Relaxed structures from a DFT study of these cases:
- solid Nb(C5Me5)(C7H7) (C7H7 has SMILES C1=CC=C[CH-]C=C1); molecular crystal, 4 formula units per primitive cell, hypothetical packing copied from the Ta analogue, an ordered model of a disordered crystal
- gaseous Nb(C5Me5)(C7H7) (C7H7 has SMILES C1=CC=C[CH-]C=C1); 4 formula units per primitive cell, hypothetical packing copied from the Ta analogue, an ordered model of a disordered crystal

They can include metastable forms, forms that only their symmetry keeps from distorting, and reference structures, such as a clean host or a free molecule. Many lattices were held, and may come from another functional.

The crystal (NbC17H22, net moment 4 μB), relaxed in rev-vdW-DF2 with the lattice free:
{"group": "Pnma", "cell": {"a": 10.372, "b": 12.069, "c": 11.3}, "sites": [["C", "4c", 0.023, 0.75, 0.9548], ["C", "4c", 0.0739, 0.75, 0.5332], ["C", "4c", 0.1285, 0.75, 0.0454], ["C", "8d", 0.0267, 0.6437, 0.5672], ["C", "8d", 0.0791, 0.1175, 0.357], ["C", "8d", 0.1439, 0.1188, 0.7657], ["C", "8d", 0.1519, 0.5356, 0.0726], ["C", "8d", 0.1645, 0.191, 0.2968], ["C", "8d", 0.1867, 0.6537, 0.098], ["C", "8d", 0.22, 0.1906, 0.6831], ["H", "4c", 0.0735, 0.25, 0.0031], ["H", "4c", 0.1491, 0.75, 0.465], ["H", "8d", 0.0275, 0.6767, 0.897], ["H", "8d", 0.0484, 0.1547, 0.7847], ["H", "8d", 0.0703, 0.5731, 0.5215], ["H", "8d", 0.0737, 0.5063, 0.1311], ["H", "8d", 0.1052, 0.0296, 0.3529], ["H", "8d", 0.1187, 0.5253, 0.9808], ["H", "8d", 0.129, 0.035, 0.7296], ["H", "8d", 0.1944, 0.1096, 0.8515], ["H", "8d", 0.2343, 0.0205, 0.0863], ["H", "8d", 0.2474, 0.1524, 0.253], ["Nb", "4c", 0.1495, 0.25, 0.4902]]}

A free molecule (17 C, 22 H and 1 Nb atoms, net moment 1 μB), relaxed in rev-vdW-DF2:
40
pbc="F F F"
H 0.881 -0.37 3.254
H 2.412 -0.364 2.356
H 1.721 -1.9 2.922
H 3.174 -2.22 -0.333
H 2.961 -0.838 -1.429
H 3.329 -0.562 0.286
H -1.827 -2.238 2.6
H -2.688 -0.859 1.885
H -1.373 -0.579 3.043
H 1.282 -1.186 -2.912
H -0.479 -1.338 -3.077
H 0.502 -2.766 -2.685
H -3.16 -1.203 -0.306
H -2.444 -1.345 -1.924
H -2.573 -2.778 -0.881
H 2.058 2.667 1.186
H 0.016 2.66 2.383
H 2.407 2.376 -1.138
H -2.181 2.359 1.553
H 0.801 2.012 -2.838
H -2.879 1.998 -0.68
H -1.552 1.845 -2.635
C 1.468 -0.911 2.498
C 2.761 -1.198 -0.409
C -1.698 -1.214 2.206
C 0.392 -1.683 -2.499
C -2.363 -1.693 -0.883
C 1.152 2.634 0.573
C -0.077 2.629 1.294
C 1.363 2.459 -0.825
C -1.399 2.449 0.794
C 0.396 2.24 -1.848
C -1.818 2.232 -0.55
C -1.02 2.14 -1.726
C 0.714 -1.056 1.21
C 1.294 -1.185 -0.096
C -0.709 -1.193 1.079
C 0.23 -1.403 -1.034
C -1.007 -1.407 -0.308
Nb -0.066 0.788 -0.108

A free molecule (17 C, 22 H and 1 Nb atoms, net moment 1 μB), relaxed in rev-vdW-DF2:
40
pbc="F F F"
H 1.006 -3.104 -0.926
H 2.503 -2.204 -0.615
H 1.954 -2.465 -2.285
H 3.325 0.825 -1.837
H 2.973 1.602 -0.279
H 3.374 -0.126 -0.338
H -1.576 -2.12 -2.852
H -2.551 -1.718 -1.422
H -1.224 -2.89 -1.29
H 1.276 3.104 -0.465
H -0.467 3.274 -0.756
H 0.659 3.186 -2.128
H -3.062 0.497 -1.362
H -2.382 2.123 -1.153
H -2.379 1.36 -2.757
H 2.289 -0.529 2.691
H 1.013 -2.493 2.344
H 1.555 1.722 2.714
H -1.312 -2.693 1.946
H -0.634 2.564 2.398
H -2.935 -0.976 1.784
H -2.633 1.363 1.984
C 1.611 -2.248 -1.257
C 2.833 0.678 -0.859
C -1.53 -1.944 -1.762
C 0.45 2.787 -1.119
C -2.247 1.166 -1.677
C 1.205 -0.385 2.644
C 0.438 -1.568 2.436
C 0.764 0.969 2.658
C -0.961 -1.687 2.195
C -0.554 1.476 2.468
C -1.938 -0.655 2.099
C -1.756 0.753 2.22
C 0.832 -0.967 -1.21
C 1.381 0.346 -1.031
C -0.579 -0.831 -1.437
C 0.31 1.294 -1.148
C -0.901 0.566 -1.399
Nb -0.131 -0.052 0.784
